Relaxed crystal structures

KBaBr3 (R-3), relaxed in r2SCAN+rVV10:
{"group": "R-3", "cell": {"a": 8.286, "c": 20.811}, "sites": [["K", "6c", 0, 0, 0.1405], ["Ba", "6c", 0, 0, 0.3535], ["Br", "18f", 0.0093, 0.2959, 0.2499]]}

CsCaCl3 (R-3), relaxed in r2SCAN+rVV10:
{"group": "R-3", "cell": {"a": 7.352, "c": 21.905}, "sites": [["Cs", "6c", 0, 0, 0.1313], ["Ca", "6c", 0, 0, 0.3366], ["Cl", "18f", 0.0918, 0.327, 0.258]]}

CsBeCl3 (R-3c), relaxed in r2SCAN+rVV10:
{"group": "R-3c", "cell": {"a": 7.265, "c": 25.481}, "sites": [["Cs", "6b", 0, 0, 0], ["Be", "6a", 0, 0, 0.25], ["Cl", "18e", 0.2643, 0, 0.25]]}

KSrCl3 (R-3), relaxed in r2SCAN+rVV10:
{"group": "R-3", "cell": {"a": 7.543, "c": 20.06}, "sites": [["K", "6c", 0, 0, 0.1407], ["Sr", "6c", 0, 0, 0.3467], ["Cl", "18f", 0.0263, 0.3076, 0.2532]]}

CsCaCl3 (R-3m), relaxed in r2SCAN+rVV10:
{"group": "R-3m", "cell": {"a": 7.47, "c": 29.478}, "sites": [["Cs", "3a", 0, 0, 0], ["Cs", "6c", 0, 0, 0.2185], ["Ca", "3b", 0, 0, 0.5], ["Ca", "6c", 0, 0, 0.3849], ["Cl", "9e", 0.5, 0, 0], ["Cl", "18h", 0.1689, 0.8311, 0.1098]]}

KSrCl3 (Cmcm), relaxed in r2SCAN+rVV10:
{"group": "Cmcm", "cell": {"a": 4.211, "b": 13.52, "c": 10.439}, "sites": [["K", "4c", 0, 0.251, 0.25], ["Sr", "4a", 0, 0, 0], ["Cl", "4c", 0, 0.9171, 0.25], ["Cl", "8f", 0, 0.6384, 0.063]]}

KSrCl3 (Pnma), relaxed in r2SCAN+rVV10:
{"group": "Pnma", "cell": {"a": 7.891, "b": 10.658, "c": 7.336}, "sites": [["K", "4c", 0.0816, 0.25, 0.9695], ["Sr", "4b", 0, 0, 0.5], ["Cl", "4c", 0.4466, 0.25, 0.134], ["Cl", "8d", 0.3065, 0.0682, 0.6853]]}
